Relaxed structures: amorphous SiO2/HfO2 with an oxide layer of 50% Ga and 50% Pr

Each slab has the added oxide between SiO2 below and HfO2 above. Learned potentials melted, quenched and relaxed it. DFT then relaxed only its middle, for up to 12 steps.

A slab (Ga4Hf24O108Pr4Si24), relaxed in r2SCAN:
164
Lattice="10.5 0 0 0 10.5 0 0 0 29" pbc="T T F"
O 9.89 1.242 5.21
O 2.17 0.05 5.251
O 4.675 0.869 5.276
O 7.197 1.579 5.453
O 4.207 8.718 5.612
O 5.341 3.475 5.731
Si 0.76 0.581 5.903
Si 3.661 10.243 5.881
Si 5.706 1.906 5.996
O 4.379 6.017 5.99
O 2.787 3.875 6.092
Si 8.631 1.666 6.203
Si 4.265 4.461 6.445
Si 4.683 7.5 6.603
O 0.191 9.733 6.61
O 1.183 1.843 6.829
O 8.65 3.185 6.792
O 0.354 4.46 6.761
O 6.298 7.531 6.864
Si 1.56 3.396 7.04
O 8.454 5.859 7.167
O 8.646 0.603 7.446
Si 9.352 4.511 7.396
O 3.704 10.429 7.506
O 5.608 1.663 7.613
O 8.622 8.437 7.748
Si 7.62 7.162 7.751
Si 9.533 9.768 7.753
O 3.813 7.754 7.958
O 4.452 4.374 8.069
Si 4.726 0.668 8.536
O 2.054 3.38 8.585
O 9.582 4.357 8.992
O 5.63 9.842 9.148
O 10.28 9.913 9.141
Si 3.266 4.281 9.232
O 6.968 7.332 9.252
O 2.75 5.844 9.399
Si 3.294 7.349 9.398
O 3.92 1.262 9.783
O 2.071 8.177 10.039
Si 5.986 8.452 9.974
O 4.625 7.535 10.338
Si 10.003 5.071 10.402
O 0.101 6.577 10.373
Si 0.068 10.424 10.616
O 1.446 0.756 10.669
O 3.592 3.903 10.716
Si 3.02 0.755 11.051
O 9.323 0.86 11.056
Si 0.957 7.726 11.149
O 6.059 4.816 11.218
O 8.636 5.215 11.198
O 0.51 4.144 11.307
O 6.659 8.825 11.395
O 0.132 9.076 11.532
O 3.493 9.818 11.579
Si 7.417 4.476 11.9
O 7.768 2.828 12.029
Pr 4.215 5.512 12.188
O 3.247 1.754 12.284
Si 8.893 1.665 12.374
O 1.599 7.213 12.571
Si 0.467 3.729 12.875
O 10.273 2.265 13.028
Si 6.432 8.646 13.007
O 5.045 7.697 13.19
Ga 3.962 9.258 13.212
O 7.386 5.009 13.442
O 8.243 0.767 13.528
O 5.668 10.053 13.55
Si 3.254 2.676 13.586
O 1.931 3.627 13.573
O 4.538 3.649 13.618
O 10.094 4.783 13.726
O 7.761 8.113 13.681
Pr 6.189 1.885 14.067
Ga 1.341 7.811 14.335
O 2.577 9.298 14.447
Si 8.616 4.739 14.49
O 3.566 1.602 14.782
O 8.336 3.246 14.99
O 2.266 6.542 15.33
Ga 8.601 7.759 15.281
O 10.43 8.401 15.43
O 8.726 5.937 15.543
Pr 9.156 1.208 15.694
Hf 2.888 0.194 16.042
O 1.051 0.964 16.142
O 6.761 1.327 16.133
O 7.582 8.85 16.34
Ga 3.335 7.4 16.488
O 4.295 8.952 16.536
O 4.093 0.906 17.473
Pr 0.712 5.077 17.52
O 9.879 2.961 17.599
O 4.541 6.524 17.624
Hf 6.174 8.504 17.623
O 1.979 3.109 17.736
O 7.259 3.53 17.737
O 9.788 6.996 17.746
O 4.718 3.494 17.839
O 7.096 6.669 17.795
Hf 0.294 8.69 17.842
O 9.603 10.433 17.785
Hf 6.019 1.819 17.908
O 2.012 7.431 17.955
O 1.927 10.058 18.063
Hf 0.808 1.54 18.213
Hf 6.056 5.035 18.261
O 6.387 10.329 18.393
Hf 3.603 0.049 19.281
Hf 3.295 3.323 19.266
Hf 8.68 3.35 19.264
O 2.244 5.111 19.317
Hf 8.551 6.754 19.322
O 7.471 1.707 19.447
Hf 3.405 6.728 19.368
O 7.482 8.489 19.448
Hf 8.306 10.361 19.4
O 9.97 5.056 19.633
O 4.375 8.618 19.619
O 2.24 1.546 19.684
O 7.437 5.056 19.737
O 10.114 8.666 19.729
O 9.989 1.617 19.814
O 4.781 1.669 19.798
O 4.739 5.184 19.834
O 3.588 3.368 21.433
O 8.839 3.362 21.429
O 3.581 6.877 21.437
O 8.832 6.872 21.43
O 3.579 10.375 21.434
O 8.829 10.373 21.428
O 0.866 3.369 21.622
O 6.115 3.37 21.622
O 0.859 6.872 21.629
O 6.107 6.873 21.631
O 0.857 10.373 21.628
O 6.107 10.371 21.63
Hf 4.994 1.622 21.917
Hf 10.244 1.621 21.914
Hf 4.999 5.119 21.918
Hf 10.25 5.117 21.913
Hf 4.992 8.623 21.922
Hf 10.244 8.622 21.915
Hf 2.332 3.37 23.016
Hf 7.583 3.367 23.013
Hf 2.33 6.872 23.019
Hf 7.582 6.87 23.015
Hf 2.328 10.373 23.019
Hf 7.58 10.37 23.015
O 1.18 1.625 23.443
O 3.623 1.622 23.391
O 6.432 1.623 23.443
O 8.873 1.617 23.388
O 1.186 5.119 23.442
O 3.626 5.121 23.387
O 6.438 5.118 23.442
O 8.877 5.116 23.381
O 1.18 8.622 23.442
O 3.621 8.627 23.395
O 6.433 8.621 23.445
O 8.873 8.622 23.385

A slab (Ga4Hf24O108Pr4Si24), relaxed in r2SCAN:
164
Lattice="10.5 0 0 0 10.5 0 0 0 29" pbc="T T F"
O 2.688 8.373 5.296
O 5.634 8.903 5.335
O 8.114 7.74 5.393
O 8.917 5.226 5.628
O 0.233 7.231 5.617
O 9.83 2.774 5.84
O 7.098 3.295 6.044
O 2.514 5.866 5.965
Si 4.132 8.754 5.997
O 1.936 1.716 6.116
Si 9.237 6.753 6.056
Si 1.753 7.309 6.143
Si 7.04 8.724 6.139
O 4.581 2.198 6.305
Si 8.638 3.799 6.341
O 4.945 4.82 6.286
O 7.721 10.191 6.359
O 3.812 10.216 6.605
O 10.269 0.332 6.712
Si 0.407 1.832 6.667
Si 5.612 3.394 6.709
Si 3.354 1.25 6.817
Si 3.883 5.871 6.861
O 4.424 7.41 6.886
Si 8.854 0.055 7.471
O 9.16 6.843 7.679
O 6.888 8.104 7.661
O 1.863 7.658 7.763
O 8.757 3.938 7.968
O 0.353 2.418 8.206
O 8.46 1.379 8.321
O 5.71 3.415 8.314
O 3.043 1.366 8.385
O 3.432 5.638 8.416
Si 8.254 7.881 8.533
O 9.001 9.326 8.516
Si 9.342 2.672 8.799
Si 2.546 6.866 9.041
O 3.498 8.003 9.7
Si 3.575 0.979 9.859
Si 5.43 3.531 9.945
O 8.039 7.439 10.04
O 4.682 10.263 10.056
O 1.638 6.285 10.215
O 4.379 2.294 10.439
O 9.51 2.965 10.353
O 4.706 4.805 10.562
O 6.822 3.297 10.742
Si 4.41 8.777 10.759
O 2.374 0.685 10.868
O 5.751 7.957 11.123
Si 7.351 8.094 11.362
Pr 2.729 4.741 11.575
O 7.611 9.652 11.643
O 9.917 0.583 11.726
Si 9.953 2.18 11.667
Pr 1.222 9.435 12.021
O 3.586 9.108 12.114
O 0.862 2.813 12.178
Ga 6.989 3.093 12.51
O 8.134 7.274 12.564
Pr 4.226 0.729 12.943
O 6.471 1.367 12.903
O 8.853 2.473 12.866
O 2.732 6.315 13.127
Hf 8.208 0.283 13.197
O 1.804 0.565 13.541
O 9.784 9.187 13.458
Si 1.466 2.135 13.576
O 2.864 2.931 13.616
O 7.525 4.271 13.855
O 5.889 6.602 13.927
Si 8.663 8.106 13.866
O 5.072 4.019 13.992
O 7.425 9.087 14.331
Si 6.196 5.115 14.45
O 0.544 5.848 14.438
Si 2.144 6.307 14.602
O 4.808 9.527 14.667
O 0.437 2.428 14.777
Ga 5.931 8.056 15.011
O 8.161 1.26 15.125
Hf 9.04 2.988 15.059
Ga 3.813 3.506 15.228
O 9.032 7.28 15.178
O 4.02 1.363 15.346
O 2.182 7.731 15.377
O 2.733 5.074 15.538
Si 10.039 6.126 15.673
O 9.127 4.837 15.975
O 6.302 5.157 16.027
Si 4.58 10.463 15.955
O 5.882 7.812 16.806
O 5.783 0.126 17.001
O 0.477 6.45 16.995
O 3.482 9.845 17.032
Pr 1.956 1.34 17.134
O 3.611 3.338 17.115
O 0.732 9.875 17.114
O 8.779 2.797 17.192
O 0.9 3.339 17.301
Hf 2.013 8.291 17.35
O 6.289 2.967 17.473
O 8.364 9.902 17.52
Hf 7.467 4.699 17.553
O 3.24 6.63 17.63
Hf 7.419 1.259 17.705
Hf 2.182 4.862 17.719
O 8.265 6.639 17.684
Ga 7.409 8.305 17.869
O 5.894 5.118 18.801
Hf 10.01 9.979 18.816
Hf 4.821 3.062 18.855
Hf 10.117 3.068 18.883
Hf 9.902 6.566 18.933
Hf 4.806 6.824 18.863
O 0.682 8.169 18.935
Hf 4.744 10.15 18.93
O 0.59 1.267 18.967
O 3.471 1.367 19.129
O 6.01 1.242 19.244
O 0.704 4.957 19.159
O 5.996 8.478 19.167
O 8.657 1.353 19.325
O 3.412 4.655 19.336
O 8.673 4.66 19.286
O 3.397 8.51 19.283
O 8.718 8.335 19.432
O 4.566 3.09 20.989
O 9.818 3.083 20.991
O 4.572 6.583 20.989
O 9.821 6.585 20.988
O 4.571 10.081 20.992
O 9.82 10.082 20.991
O 2.041 3.083 21.186
O 7.291 3.084 21.185
O 2.047 6.586 21.18
O 7.296 6.585 21.188
O 2.045 10.084 21.186
O 7.295 10.083 21.182
Hf 3.157 1.334 21.475
Hf 8.409 1.334 21.475
Hf 3.16 4.835 21.473
Hf 8.408 4.834 21.474
Hf 3.164 8.335 21.475
Hf 8.413 8.334 21.476
Hf 0.571 3.083 22.575
Hf 5.821 3.084 22.572
Hf 0.578 6.584 22.57
Hf 5.825 6.584 22.575
Hf 0.576 10.082 22.574
Hf 5.828 10.082 22.573
O 4.531 1.34 22.944
O 9.78 1.335 22.948
O 4.529 4.837 22.949
O 9.781 4.837 22.945
O 4.537 8.333 22.949
O 9.787 8.335 22.948
O 1.721 1.333 23.002
O 6.971 1.332 22.998
O 1.722 4.834 22.996
O 6.97 4.833 22.999
O 1.728 8.332 22.998
O 6.978 8.335 23

A slab (Ga4Hf24O108Pr4Si24), relaxed in r2SCAN:
164
Lattice="10.5 0 0 0 10.5 0 0 0 29" pbc="T T F"
O 8.064 9.692 5.102
O 6.904 7.275 5.343
O 8.141 2.042 5.543
O 1.685 6.778 5.613
O 9.667 7.594 5.617
O 1.143 9.414 5.607
O 4.306 6.373 5.739
Si 8.178 8.204 5.807
O 1.596 1.596 5.921
O 2.412 4.269 5.981
Si 8.206 0.493 6.097
Si 0.683 7.931 6.141
O 10.346 3.455 6.296
Si 2.838 5.842 6.267
Si 5.647 7.048 6.395
Si 0.858 0.258 6.489
O 9.749 0.4 6.611
Si 1.409 3.101 6.554
Si 8.802 3.103 6.62
O 8.108 4.556 6.795
O 5.395 8.51 7.125
O 6.993 0.261 7.192
O 7.948 8.412 7.428
O 6.148 6.028 7.544
O 0.767 7.976 7.771
O 2.857 6.079 7.861
Si 6.639 9.309 7.86
O 8.52 2.298 8.016
O 1.36 10.481 8.012
O 1.627 2.932 8.141
Si 7.375 5.182 8.112
Si 0.899 9.18 8.862
O 6.852 3.969 9.046
O 8.268 6.051 9.128
Si 7.644 2.624 9.352
Si 2.484 6.542 9.406
O 6.424 9.434 9.445
Si 1.721 3.598 9.627
O 6.605 1.458 9.669
O 1.964 8.11 9.697
O 1.54 5.222 9.756
O 10.305 9.609 9.913
O 0.513 2.927 10.448
O 3.082 3.039 10.352
O 3.749 6.372 10.407
Si 6.775 0.111 10.52
Si 7.823 6.515 10.623
O 8.425 2.909 10.73
O 6.243 6.732 10.828
O 8.551 7.902 10.822
Si 9.325 9.263 11.142
O 8.236 10.433 11.143
O 4.363 8.72 11.273
Si 4.768 7.135 11.408
O 3.25 0.649 11.691
O 8.391 5.444 11.719
O 5.844 0.224 11.821
Si 3.253 2.329 11.802
Si 0.383 2.426 11.98
Si 8.452 3.836 12.044
Si 4.42 10.072 12.14
O 0.042 0.896 12.155
O 10.054 8.861 12.538
O 4.541 2.797 12.558
O 1.886 2.6 12.684
O 9.875 3.464 12.752
O 4.772 6.83 12.995
O 7.248 3.664 13.075
Pr 1.475 10.299 13.553
O 2.164 7.986 13.696
O 4.148 9.81 13.719
Ga 5.731 2.956 13.876
Si 9.554 8.115 13.926
O 10.122 6.62 14.191
O 7.983 8.094 14.231
Ga 4.097 7.989 14.272
Pr 7.459 5.554 14.737
O 5.337 4.524 14.839
O 10.394 9.052 14.975
O 6.075 1.716 15.126
O 2.001 5.169 15.079
Hf 1.395 7.038 15.24
O 0.851 0.938 15.442
Ga 3.649 4.474 15.539
O 8.534 3.596 15.626
O 5.752 7.711 15.566
O 8.165 0.079 15.734
O 3.202 2.767 15.976
Pr 0.621 3.208 15.997
O 3.224 7.939 15.965
Ga 7.77 1.952 16.084
Hf 7.442 8.78 16.215
O 8.345 6.771 16.617
Hf 10.192 10.318 16.678
Pr 4.557 1.185 16.931
O 0.336 7.637 16.97
O 3.873 5.56 17.072
O 9.559 1.698 17.322
Hf 4.657 7.549 17.366
Si 9.718 6.593 17.479
O 6.68 1.939 17.63
O 0.219 5.237 17.557
O 5.96 9.262 17.685
O 8.565 9.218 17.924
O 1.054 9.916 17.983
O 1.275 2.671 18.22
O 6.003 6.094 18.268
O 4.433 2.747 18.733
Hf 4.494 4.692 18.748
O 3.417 8.071 18.819
O 9.258 6.514 19.065
O 3.249 0.519 19.182
Hf 9.888 2.328 19.231
O 8.343 3.723 19.29
Hf 1.044 5.756 19.465
Hf 2.077 9.375 19.513
Hf 7.248 9.644 19.455
Hf 6.802 2.368 19.554
O 2.775 4.696 19.593
O 8.408 0.992 19.688
Hf 2.481 2.259 19.673
Hf 7.44 5.891 19.669
O 5.94 0.587 20.106
O 6.004 4.317 20.143
O 0.933 7.67 20.12
O 6.704 7.768 20.09
O 0.787 0.999 20.172
O 0.338 4.094 20.208
O 2.004 2.475 21.764
O 7.259 2.472 21.772
O 2.008 5.971 21.763
O 7.259 5.965 21.768
O 2.004 9.469 21.763
O 7.253 9.475 21.77
O 4.729 2.471 21.957
O 9.98 2.475 21.968
O 4.732 5.971 21.965
O 9.98 5.975 21.96
O 4.728 9.474 21.965
O 9.974 9.472 21.955
Hf 0.59 0.721 22.243
Hf 0.595 4.226 22.249
Hf 0.594 7.725 22.245
Hf 5.844 0.723 22.255
Hf 5.846 4.221 22.251
Hf 5.842 7.723 22.251
Hf 3.256 2.471 23.347
Hf 3.253 9.471 23.35
Hf 8.508 2.472 23.358
Hf 3.256 5.97 23.351
Hf 8.509 5.972 23.353
Hf 8.507 9.471 23.352
O 1.957 0.721 23.716
O 7.21 0.726 23.731
O 1.958 4.227 23.726
O 7.211 4.221 23.73
O 1.961 7.723 23.72
O 7.213 7.721 23.722
O 4.398 0.726 23.776
O 9.652 0.717 23.771
O 4.401 4.217 23.77
O 9.654 4.227 23.776
O 4.402 7.721 23.776
O 9.655 7.724 23.773

A slab (Ga4Hf24O108Pr4Si24), relaxed in r2SCAN:
164
Lattice="10.5 0 0 0 10.5 0 0 0 29" pbc="T T F"
O 3.106 8.949 5.149
O 0.48 10.253 5.178
O 5.95 8.423 5.3
O 4.925 0.256 5.629
O 8.492 9.428 5.737
Si 4.584 9.181 5.827
O 8.967 1.576 5.878
Si 1.683 9.349 5.872
O 7.892 6.78 5.975
Si 9.61 0.079 6.056
Si 7.364 8.308 6.144
O 0.907 7.991 6.265
O 6.48 2.259 6.392
O 8.209 4.13 6.568
O 10.202 5.732 6.688
Si 5.309 1.259 6.833
Si 8.014 2.541 6.8
Si 8.597 5.654 6.919
O 3.987 2.076 7.202
O 2.145 10.183 7.184
Si 0.682 6.831 7.344
O 4.511 8.769 7.421
O 10.131 0.107 7.614
O 2.105 6.207 7.715
O 7.072 8.589 7.727
O 5.833 0.377 8.096
Si 1.116 0.447 8.177
O 1.533 2.036 8.162
O 8.243 2.182 8.372
Si 3.064 2.583 8.4
Si 5.747 9.278 8.366
O 3.358 4.165 8.468
O 8.265 6.064 8.469
O 0.012 7.313 8.748
Si 2.675 5.5 9.035
Si 9.293 6.563 9.619
O 1.356 10.298 9.641
O 3.768 6.579 9.68
O 3.604 1.865 9.78
Si 7.451 2.13 9.815
O 5.435 8.759 9.835
O 5.972 2.918 9.968
O 1.666 5.158 10.207
O 7.357 0.639 10.4
O 9.555 5.244 10.514
Si 4.399 7.765 10.559
O 8.808 7.702 10.724
O 8.487 2.862 10.845
Si 4.605 2.565 10.904
Si 1.71 9.454 10.932
O 3.22 8.817 11.145
O 0.786 8.172 11.169
O 3.437 3.675 11.472
Si 9.45 3.955 11.539
Si 1.925 4.287 11.563
O 0.534 3.44 11.677
O 5.252 7.169 11.807
Si 9.862 7.993 11.93
O 5.184 1.835 12.205
O 1.501 10.384 12.277
Pr 7.253 0.779 12.601
O 1.9 5.316 12.826
O 10.013 6.675 12.844
O 8.732 4.267 12.948
O 9.701 9.286 12.915
O 9.641 1.332 13.067
O 5.567 9.483 13.09
Si 5.835 7.891 13.152
Si 0.138 0.156 13.29
Si 0.83 6.174 13.656
O 7.363 7.641 13.662
Pr 3.159 9.183 13.797
O 1.556 7.535 14.199
O 4.759 7.381 14.297
O 1.046 0.106 14.702
O 8.074 0.019 14.973
Pr 8.185 5.013 14.962
O 0.153 5.454 14.967
O 3.045 2.678 15.176
O 5.719 4.584 15.263
O 3.699 0.177 15.456
Hf 7.658 8.572 15.495
Ga 4.809 3.058 15.557
Ga 2.023 1.178 15.903
O 5.98 1.583 15.892
O 2.977 5.526 15.863
Hf 4.834 6.326 16.043
Ga 8.067 1.283 16.225
O 8.79 2.95 16.245
O 6.876 6.825 16.155
O 5.988 9.412 16.21
Si 5.099 0.226 16.275
Pr 1.023 7.015 16.445
Ga 2.447 3.946 16.552
O 9.365 8.492 16.611
O 3.274 8.028 16.696
O 1.155 2.602 16.867
O 4.164 3.449 17.337
O 9.194 5.469 17.515
Hf 10.037 3.631 17.745
O 1.817 0.159 17.803
O 4.514 0.381 17.783
O 8.464 0.526 17.921
O 1.35 4.99 17.969
O 4.932 5.874 18.116
Hf 3.207 9.133 18.294
Hf 9.44 8.992 18.578
O 0.619 7.816 18.725
O 8.377 3.518 19.007
O 5.111 8.816 19.09
Hf 4.712 3.87 19.154
O 8.181 7.667 19.185
O 10.451 2.318 19.33
O 6.095 2.391 19.366
Hf 8.368 5.673 19.358
Hf 1.646 1.271 19.538
O 3.341 2.354 19.623
Hf 1.511 6.152 19.642
O 3.019 7.547 19.592
Hf 5.077 0.694 19.692
Hf 8.383 1.576 19.661
Hf 4.956 6.978 19.741
O 10.078 10.365 20.043
O 6.447 5.266 20.088
O 10.203 5.3 20.15
O 3.124 10.329 20.144
O 6.893 0.068 20.188
O 3.316 5.105 20.152
O 1.444 1.139 21.772
O 4.945 1.139 21.776
O 8.445 1.14 21.776
O 1.446 6.391 21.781
O 4.945 6.387 21.779
O 8.449 6.391 21.778
O 1.449 3.864 21.971
O 4.948 3.86 21.972
O 8.448 3.864 21.976
O 1.448 9.112 21.974
O 4.949 9.11 21.97
O 8.447 9.112 21.972
Hf 3.199 4.978 22.261
Hf 6.698 4.976 22.261
Hf 10.198 4.979 22.263
Hf 3.199 10.225 22.256
Hf 6.699 10.227 22.259
Hf 10.197 10.227 22.257
Hf 1.448 2.389 23.358
Hf 4.947 2.388 23.362
Hf 8.448 2.389 23.362
Hf 1.447 7.641 23.366
Hf 4.947 7.639 23.362
Hf 8.447 7.64 23.363
O 3.197 1.093 23.727
O 6.698 1.093 23.733
O 10.197 1.094 23.729
O 3.199 6.344 23.734
O 6.698 6.344 23.732
O 10.197 6.345 23.737
O 3.197 3.535 23.786
O 6.696 3.534 23.788
O 10.2 3.534 23.786
O 3.199 8.786 23.787
O 6.696 8.785 23.787
O 10.197 8.787 23.785

A slab (Ga4Hf24O108Pr4Si24), relaxed in r2SCAN:
164
Lattice="10.5 0 0 0 10.5 0 0 0 29" pbc="T T F"
O 5.563 3.87 5.198
O 8.309 4.967 5.212
O 2.836 3.386 5.432
O 0.028 6.51 5.471
O 0.514 9.245 5.587
O 0.252 3.848 5.695
O 1.137 1.319 5.89
Si 7.028 4.199 5.9
Si 9.777 5.136 5.934
O 6.629 0.207 6.092
O 9.182 0.542 6.111
O 7.637 2.713 6.108
Si 4.324 3.213 6.074
O 4.456 1.588 6.203
Si 1.472 2.885 6.168
Si 0.607 7.782 6.302
O 4.326 9.26 6.251
Si 0.201 0.11 6.423
Si 5.103 0.162 6.644
Si 7.81 1.194 6.608
O 2.194 7.564 6.62
O 6.644 5.121 7.195
Si 3.623 8.075 7.191
O 4.559 6.758 7.404
O 4.365 4.037 7.497
O 9.522 5.233 7.521
O 10.154 7.907 7.625
O 1.792 2.909 7.76
Si 5.218 5.362 7.963
O 0.399 10.289 8.044
O 7.838 1.337 8.21
O 5.194 0.178 8.252
O 3.38 8.829 8.616
Si 10.381 8.952 8.857
Si 9.449 4.933 9.08
O 6.555 7.525 9.249
O 8.55 3.629 9.339
Si 1.772 3.683 9.269
Si 4.214 9.997 9.365
O 0.477 4.621 9.486
O 5.522 5.141 9.5
O 8.856 8.927 9.507
Si 7.813 2.216 9.58
O 2.972 4.731 9.785
O 8.864 6.226 9.889
O 3.165 0.516 9.994
O 6.259 2.528 10.01
Si 8.041 7.61 9.971
O 0.822 8.336 10.009
O 1.694 2.552 10.409
O 5.097 9.276 10.527
Si 4.328 5.159 10.575
Si 5.701 7.793 10.65
O 0.621 0.159 10.907
O 8.487 1.545 10.905
Si 1.972 1.07 10.951
O 4.558 6.708 11.116
Si 5.705 2.743 11.516
O 7.198 7.786 11.467
Si 0.632 9.097 11.46
O 4.717 4.029 11.676
O 4.997 1.435 12.089
O 9.793 8.669 12.202
O 1.986 8.899 12.332
O 2.417 1 12.5
Si 8.08 1.64 12.492
O 6.97 2.917 12.56
O 7.185 0.215 12.752
O 4.345 9.761 13.096
Si 5.545 0.345 13.204
Si 2.756 10.055 13.23
O 9.212 1.992 13.544
Hf 8.246 8.384 13.505
O 6.33 8.611 14.233
O 8.595 6.713 14.388
O 5.625 1.017 14.656
O 5.064 5.59 14.744
O 2.217 10.051 14.702
O 8.898 9.605 14.867
Pr 5.767 3.458 15.052
Ga 9.462 2.954 15.166
O 10.425 4.556 15.317
Ga 5.611 7.241 15.299
Ga 9.692 6.195 15.738
Pr 2.627 5.491 15.879
Pr 0.4 10.041 15.903
O 7.771 2.884 15.962
O 0.134 1.892 16.118
O 3.778 3.37 16.13
O 0.606 7.37 16.103
O 3.919 7.497 16.095
Pr 6.901 10.164 16.123
O 6.836 7.698 16.663
O 8.512 0.801 17.568
O 9.264 6.293 17.645
O 5.635 1.472 17.699
O 2.278 1.388 17.814
O 1.963 3.993 17.785
O 5.849 3.981 17.776
O 1.941 9.172 17.826
O 5.268 9.46 17.779
O 9.258 8.866 17.872
Hf 0.53 2.532 17.958
Hf 3.924 2.627 17.968
O 9.237 3.55 18.034
Hf 3.813 8.095 17.965
Hf 7.434 2.509 18.099
O 2.249 6.566 18.086
Ga 7.735 7.644 18.227
Hf 0.429 7.657 18.232
O 4.655 6.604 18.959
O 0.235 1.006 19.27
Hf 8.986 10.333 19.333
Hf 2.111 0.004 19.403
Hf 5.554 0.052 19.425
Hf 9.148 5.032 19.382
Hf 5.758 5.11 19.423
O 7.451 6.239 19.406
Hf 2.026 5.097 19.471
O 7.32 1.098 19.707
O 3.885 1.174 19.656
O 3.86 3.948 19.713
O 0.304 6.259 19.706
O 7.345 8.98 19.694
O 0.479 3.743 19.877
O 7.437 3.748 19.875
O 0.393 9.019 19.878
O 3.742 9.104 19.86
O 2.12 4.918 21.523
O 5.619 4.917 21.523
O 9.122 4.923 21.529
O 2.111 10.168 21.51
O 5.616 10.166 21.509
O 9.114 10.17 21.51
O 2.115 2.392 21.714
O 5.618 2.391 21.711
O 9.117 2.395 21.718
O 2.12 7.639 21.706
O 5.618 7.636 21.707
O 9.119 7.641 21.715
Hf 0.368 3.509 22.011
Hf 3.867 3.506 22.003
Hf 7.367 3.509 22.008
Hf 0.369 8.757 21.991
Hf 3.869 8.755 21.989
Hf 7.367 8.754 21.993
Hf 2.114 0.916 23.098
Hf 5.616 0.916 23.096
Hf 9.115 0.917 23.099
Hf 2.121 6.172 23.105
Hf 5.618 6.17 23.106
Hf 9.121 6.173 23.111
O 0.365 2.063 23.532
O 3.865 2.064 23.527
O 7.364 2.064 23.53
O 0.376 4.876 23.486
O 3.871 4.875 23.478
O 7.369 4.875 23.483
O 0.372 7.319 23.525
O 3.869 7.32 23.526
O 7.367 7.318 23.527
O 0.363 10.122 23.466
O 3.866 10.123 23.461
O 7.364 10.122 23.466

A slab (Ga4Hf24O108Pr4Si24), relaxed in r2SCAN:
164
Lattice="10.5 0 0 0 10.5 0 0 0 29" pbc="T T F"
O 8.124 0.929 5.18
O 7.974 6.078 5.324
O 9.106 3.44 5.38
O 7.489 8.835 5.397
O 5.513 0.102 5.493
O 0.269 1.223 5.452
Si 9.298 1.867 5.818
Si 7.098 10.354 5.841
O 2.879 0.58 5.992
O 4.642 2.486 6.085
Si 8.251 4.642 6.102
O 5.643 7.14 6.117
Si 7.268 7.373 6.077
O 6.774 4.021 6.302
O 4.247 4.987 6.339
O 1.047 9.253 6.256
Si 1.318 0.357 6.372
Si 4.408 0.924 6.376
O 2.831 7.26 6.436
Si 5.257 3.793 6.771
Si 4.265 6.544 6.759
Si 1.547 7.996 7.163
O 9.171 1.807 7.438
O 0.276 7.023 7.445
O 7.22 0.104 7.453
O 9.016 5.047 7.492
O 8.074 7.434 7.511
O 1.049 0.831 7.909
O 4.71 0.629 7.966
Si 9.333 6.546 8.065
O 5.75 8.758 8.27
O 5.366 3.629 8.384
O 4.401 6.579 8.381
Si 6.03 10.327 8.507
Si 10.263 1.562 8.59
O 2.059 8.61 8.57
O 2.837 3.448 8.943
Si 5.136 7.677 9.322
O 0.238 2.833 9.447
O 9.517 0.475 9.551
Si 4.371 3.587 9.613
O 9.123 6.633 9.649
O 6.328 0.165 10.025
Si 1.637 3.393 10.083
O 6.398 7.095 10.134
Si 2.353 8.545 10.2
O 3.988 8.361 10.288
O 1.256 4.935 10.401
O 5.075 2.389 10.458
O 4.484 4.86 10.637
Si 7.774 6.339 10.568
O 7.585 4.758 10.723
Si 6.277 1.463 10.96
O 1.656 7.322 10.998
Si 8.946 0.541 11.051
O 7.904 1.872 11.099
O 1.744 9.794 11.105
O 2.054 2.693 11.448
O 8.206 9.76 11.624
Si 1.554 5.873 11.684
O 10.244 0.874 11.983
O 8.283 6.848 12.019
Si 4.48 5.088 12.244
Pr 9.005 3.981 12.262
Si 0.806 10.179 12.416
O 5.878 1.171 12.479
O 2.952 5.588 12.537
O 0.372 5.54 12.734
Ga 8.625 8.455 12.811
O 5.617 6.059 12.884
O 4.598 3.616 12.967
O 10.431 8.95 13.108
Si 5.517 2.346 13.52
O 1.565 0.215 13.745
Pr 2.25 2.597 13.769
O 8.005 5.254 14.03
Si 6.83 6.424 13.971
O 6.876 2.955 14.11
O 7.318 7.978 14.108
O 10.358 3.064 14.172
O 4.404 1.639 14.425
Pr 0.173 5.548 15.111
O 9.487 0.251 15.417
Hf 0.638 9.373 15.397
O 6.188 6.06 15.486
O 10.28 7.698 15.465
Ga 9.904 2.061 15.584
O 2.13 4.343 15.551
Hf 7.172 4.183 15.758
O 6.091 0.082 15.936
O 2.51 1.782 16.099
O 2.456 8.95 16.064
Ga 7.825 0.457 16.284
Hf 4.417 1.286 16.404
O 8.19 2.303 16.436
O 9.002 4.641 16.363
O 5.524 3.034 16.58
Pr 5.728 8.297 16.772
O 0.267 2.457 17.179
Hf 2.124 3.45 17.265
O 0.421 9.376 17.596
O 7.888 9.888 17.813
O 4.143 10.232 17.757
O 0.602 4.765 18.012
Hf 9.282 3.554 18.117
O 7.216 4.474 18.08
O 3.728 4.802 18.053
Hf 2.427 8.938 18.098
O 4.021 7.612 18.185
O 3.644 2.27 18.345
Hf 5.344 3.61 18.519
O 6.723 7.372 18.514
Ga 9.419 8.956 18.554
O 9.337 7.172 19.09
O 8.63 2.062 19.17
O 1.843 7.319 19.263
O 5.878 1.963 19.488
Hf 7.511 6.013 19.517
Hf 3.66 6.153 19.517
Hf 7.508 0.567 19.629
Hf 4.145 0.659 19.615
Hf 0.45 5.957 19.616
O 9.215 4.735 19.947
O 2.498 10.03 19.867
O 5.578 5.089 20
O 2.176 4.88 20.14
O 9.067 9.857 20.11
O 5.711 9.984 20.079
O 0.446 0.738 21.707
O 3.946 0.746 21.703
O 7.446 0.746 21.706
O 0.449 5.988 21.711
O 3.946 5.997 21.708
O 7.445 5.998 21.711
O 0.448 3.463 21.901
O 3.947 3.471 21.904
O 7.45 3.472 21.899
O 0.446 8.712 21.892
O 3.947 8.719 21.906
O 7.446 8.719 21.904
Hf 2.196 4.584 22.193
Hf 5.698 4.588 22.189
Hf 9.2 4.586 22.192
Hf 2.195 9.833 22.185
Hf 5.696 9.836 22.191
Hf 9.197 9.835 22.186
Hf 0.446 1.995 23.292
Hf 3.945 1.998 23.289
Hf 7.447 2.002 23.288
Hf 0.446 7.25 23.29
Hf 3.946 7.248 23.295
Hf 7.446 7.251 23.295
O 2.195 0.703 23.657
O 5.693 0.708 23.66
O 9.195 0.705 23.659
O 2.194 3.145 23.721
O 5.699 3.148 23.713
O 9.197 3.147 23.718
O 2.199 5.955 23.665
O 5.694 5.957 23.663
O 9.197 5.957 23.664
O 2.191 8.397 23.716
O 5.697 8.399 23.723
O 9.2 8.399 23.715
